Relaxed surfaces of MoS2 (R3m)

Miller indices refer to the conventional cell with roughly a = 3.2 Å, c = 18.4 Å. A slab's termination, or an adsorbate's site, needn't be the most stable one. Unless it was free, the lattice is the bulk crystal's, which may come from another functional.

A (0001) slab (3 Mo and 6 S atoms), relaxed in r2SCAN+rVV10 with the first 3 atoms held:
9
Lattice="3.1752 0 0 -1.5876 2.7498 0 0 0 30.0769" pbc="T T F"
S 0 1.833 13.484
Mo 1.588 0.917 15.038
S 0 1.833 16.593
S 0 0 7.29
Mo 0 1.833 8.844
S 0 0 10.399
S 1.588 0.917 19.678
Mo 0 0 21.232
S 1.588 0.917 22.787

A (11-20) slab (10 Mo and 20 S atoms), relaxed in r2SCAN+rVV10:
30
Lattice="5.4996 0 0 1.8332 6.1939 0 0 0 28.8685" pbc="T T F"
S 3.704 1.557 7.21
S 5.556 4.649 7.21
Mo 5.366 0.012 7.484
Mo 2.701 0.001 8.793
S 0.944 1.59 8.899
S 2.777 4.615 8.886
S 3.662 1.522 10.432
S 5.497 4.669 10.427
Mo 1.867 6.193 10.464
S 0.92 1.552 12.063
S 2.754 4.635 12.058
Mo 4.584 6.19 12.053
S 3.667 1.55 13.635
S 5.5 4.634 13.634
Mo 1.834 6.188 13.643
S 0.917 1.55 15.233
S 2.75 4.634 15.235
Mo 4.584 6.188 15.225
S 3.67 1.552 16.806
S 5.504 4.635 16.811
Mo 1.834 6.19 16.816
S 0.912 1.522 18.436
S 2.747 4.669 18.441
Mo 4.616 6.193 18.405
S 3.694 1.59 19.969
S 5.527 4.615 19.982
Mo 5.451 0.001 20.075
Mo 2.617 0.012 21.385
S 0.954 1.557 21.658
S 2.806 4.649 21.658

A (0 1 -1 11) slab (10 Mo and 20 S atoms), relaxed in r2SCAN+rVV10 with the first 12 atoms held:
30
Lattice="3.1752 0 0 1.5876 11.8332 0 0 0 28.744" pbc="T T F"
S 3.175 7.233 11.608
Mo 3.175 9.608 11.973
S 1.588 11.203 12.818
S 1.588 4.89 13.047
Mo 1.588 7.265 13.412
S 3.175 8.86 14.257
S 3.175 2.547 14.487
Mo 3.175 4.922 14.851
S 1.588 6.517 15.697
S 1.588 0.204 15.926
Mo 1.588 2.579 16.291
S 3.175 4.174 17.136
S 3.175 2.517 7.268
S 1.588 6.419 7.681
Mo 3.175 4.749 7.892
S 1.588 0.102 8.721
Mo 1.588 2.466 9.116
S 3.175 4.097 10.046
S 1.588 9.573 10.166
Mo 3.175 0.116 10.532
S 1.588 1.696 11.396
S 1.588 9.7 17.33
Mo 3.175 0.233 17.729
S 1.588 1.828 18.579
S 3.175 7.275 18.694
Mo 3.175 9.713 19.125
S 1.588 11.286 20.007
Mo 1.588 7.344 20.472
S 1.588 5.471 21.445
S 3.175 8.846 21.452

A (1 0 -1 10) slab (10 Mo and 20 S atoms), relaxed in r2SCAN+rVV10 with the first 12 atoms held:
30
Lattice="3.1752 0 0 0 11.0626 0 0 0 29.473" pbc="T T F"
S 1.588 0.111 11.909
Mo 1.588 8.784 12.171
S 0 7.155 12.945
S 0 2.39 13.448
Mo 0 0 13.71
S 1.588 9.433 14.485
S 1.588 4.668 14.988
Mo 1.588 2.278 15.25
S 0 0.649 16.025
S 0 6.946 16.528
Mo 0 4.557 16.79
S 1.588 2.927 17.564
S 0 4.209 7.286
S 1.588 0.294 7.578
Mo 0 1.958 7.84
S 1.588 6.58 8.822
Mo 1.588 4.201 9.135
S 0 2.54 10.012
S 0 8.893 10.365
Mo 0 6.502 10.632
S 1.588 4.892 11.437
S 1.588 9.217 18.045
Mo 1.588 6.834 18.33
S 0 5.202 19.109
S 0 0.508 19.528
Mo 0 9.114 19.839
S 1.588 7.502 20.642
Mo 1.588 0.351 21.303
S 0 9.863 22.205
S 1.588 2.165 22.38
